Relaxed structures: Ho on GaP(001)

The contact is strained to fit the semiconductor's face, in one or more orientations, and the learned potential PET-MAD chose the terminations. DFT then relaxed each cell, with the semiconductor's middle held.

A periodic cell with two interfaces (Ga32Ho32P37), relaxed in r2SCAN:
101
Lattice="3.8537 3.8537 0 -7.7075 7.7075 0 -4.6239 1.8448 38.3575" pbc="T T T"
P 0 1.927 0.681
P -3.854 5.781 0.681
P 0 5.781 0.681
P -3.854 9.634 0.681
Ga -1.927 1.927 2.044
Ga -5.781 5.781 2.044
Ga -1.927 5.781 2.044
Ga -5.781 9.634 2.044
P -1.927 3.854 3.406
P 1.927 3.854 3.406
P -5.781 7.707 3.406
P -1.927 7.707 3.406
Ga -3.854 3.854 4.769
Ga 0 3.854 4.769
Ga -7.707 7.707 4.769
Ga -3.854 7.707 4.769
P -3.855 5.795 6.14
P -0.052 5.78 6.127
P -3.801 9.629 6.134
P -0.031 1.929 6.171
Ga -5.726 9.688 7.444
Ga -2.047 1.929 7.518
Ga -5.728 5.772 7.549
Ga -1.957 5.789 7.533
P 1.974 3.825 8.937
P -1.974 3.914 8.955
P -1.981 7.659 8.958
P -5.858 7.779 9.103
Ho -0.095 2.196 9.869
Ho -3.721 9.487 10.16
Ga -3.901 3.873 10.391
Ga -4.677 6.378 10.651
Ga -5.422 11.291 11.541
Ho -1.829 5.67 11.815
P 0.048 3.634 12.358
P -3.72 7.655 12.44
Ho -6.485 8.4 12.437
Ho -2.381 2.283 12.966
Ho -5.142 5.139 13.143
Ga -4.127 9.901 13.629
P -2.781 4.647 14.517
P -0.808 6.634 14.518
P -8.407 8.559 14.556
Ho -6.689 10.658 15.026
Ho -3.553 7.403 15.268
Ho -7.029 7.061 16.375
Ho -2.038 2.107 16.593
Ho -4.611 4.625 16.741
Ho -1.3 5.182 16.747
Ho 0.274 3.637 18.73
Ho -5.086 8.973 18.655
Ho -2.78 6.652 18.925
Ho -3.174 3.228 19.7
Ho -8.296 8.341 19.774
Ho -5.841 5.841 19.919
Ho -6.383 10.279 21.6
Ho -1.205 5.123 21.733
Ho -3.903 7.734 21.865
Ho -4.494 4.531 23.009
Ho -7.137 7.052 22.989
Ho -9.53 9.657 23.059
Ho -6.385 10.591 24.837
P -3.137 3.346 25.111
Ho -1.351 5.399 25.318
Ho -4.635 7.603 25.282
P -7.927 8.318 25.318
Ho -4.517 4.614 27.056
Ho -9.512 9.727 27.146
P -7.511 11.545 27.184
P -2.932 6.906 27.292
Ga -6.464 8.928 27.293
Ho -7.691 6.329 27.441
Ho -1.112 5.498 28.891
Ga -5.911 11.322 29.381
Ga -3.17 3.787 29.475
Ho -4.987 7.343 29.562
P -7.439 5.868 30.078
Ga -5.659 4.359 30.194
P -6.656 9.473 30.746
P -10.449 9.531 30.775
P -2.66 6.01 31.006
Ga -4.677 5.675 32.222
Ga -8.473 9.559 32.178
Ga -4.81 9.6 32.172
Ga -0.714 5.687 32.285
P -4.624 3.772 33.589
P -8.478 7.625 33.589
P -4.624 7.625 33.589
P -8.478 11.479 33.589
Ga -2.697 3.772 34.951
Ga -6.551 7.625 34.951
Ga -2.697 7.625 34.951
Ga -6.551 11.479 34.951
P -6.551 5.698 36.314
P -2.697 5.698 36.314
P -10.404 9.552 36.314
P -6.551 9.552 36.314
Ga -4.624 5.698 37.676
Ga -0.77 5.698 37.676
Ga -8.478 9.552 37.676
Ga -4.624 9.552 37.676
